Relaxed crystal structures

Zr2TiB6 (P6/mmm), relaxed in r2SCAN:
{"group": "P6/mmm", "cell": {"a": 3.121, "c": 10.34}, "sites": [["Ti", "1a", 0, 0, 0], ["Zr", "2e", 0, 0, 0.3268], ["B", "4h", "1/3", "2/3", 0.1528], ["B", "2d", "1/3", "2/3", 0.5]]}

Hf2TiB6 (P6/mmm), relaxed in r2SCAN:
{"group": "P6/mmm", "cell": {"a": 3.102, "c": 10.18}, "sites": [["Ti", "1a", 0, 0, 0], ["Hf", "2e", 0, 0, 0.328], ["B", "4h", "1/3", "2/3", 0.1559], ["B", "2d", "1/3", "2/3", 0.5]]}

MgZrTiB6 (P6mm), relaxed in r2SCAN:
{"group": "P6mm", "cell": {"a": 3.084, "c": 10.377}, "sites": [["Ti", "1a", 0, 0, 0], ["Zr", "1a", 0, 0, 0.3255], ["Mg", "1a", 0, 0, 0.6706], ["B", "2b", "1/3", "2/3", 0.1513], ["B", "2b", "1/3", "2/3", 0.4991], ["B", "2b", "1/3", "2/3", 0.8459]]}

ScZrTiB6 (P6mm), relaxed in r2SCAN:
{"group": "P6mm", "cell": {"a": 3.106, "c": 10.337}, "sites": [["Ti", "1a", 0, 0, 0], ["Zr", "1a", 0, 0, 0.3262], ["Sc", "1a", 0, 0, 0.6719], ["B", "2b", "1/3", "2/3", 0.152], ["B", "2b", "1/3", "2/3", 0.5011], ["B", "2b", "1/3", "2/3", 0.8444]]}

ScZrTiB6 (P-6m2), relaxed in r2SCAN:
{"group": "P-6m2", "cell": {"a": 5.39, "c": 3.441}, "sites": [["Ti", "1a", 0, 0, 0], ["Zr", "1c", "1/3", "2/3", 0], ["Sc", "1e", "2/3", "1/3", 0], ["B", "6m", 0.3293, 0.0014, 0.5]]}

Zr2TiB6 (P6/mmm), relaxed in r2SCAN:
{"group": "P6/mmm", "cell": {"a": 3.121, "c": 20.677}, "sites": [["Ti", "2e", 0, 0, 0.0768], ["Zr", "2e", 0, 0, 0.2403], ["Zr", "2e", 0, 0, 0.4135], ["B", "2c", "1/3", "2/3", 0], ["B", "4h", "1/3", "2/3", 0.1533], ["B", "4h", "1/3", "2/3", 0.3269], ["B", "2d", "1/3", "2/3", 0.5]]}

Zr2TiB6 (Pbam), relaxed in r2SCAN:
{"group": "Pbam", "cell": {"a": 9.076, "b": 11.374, "c": 3.465}, "sites": [["Zr", "4g", 0.8205, 0.0861, 0], ["Zr", "4g", 0.444, 0.1278, 0], ["Ti", "4g", 0.1407, 0.1801, 0], ["B", "4h", 0.0516, 0.0635, 0.5], ["B", "4h", 0.2527, 0.0772, 0.5], ["B", "4h", 0.2965, 0.2376, 0.5], ["B", "4h", 0.131, 0.3183, 0.5], ["B", "4h", 0.4774, 0.2883, 0.5], ["B", "4h", 0.1019, 0.4719, 0.5]]}
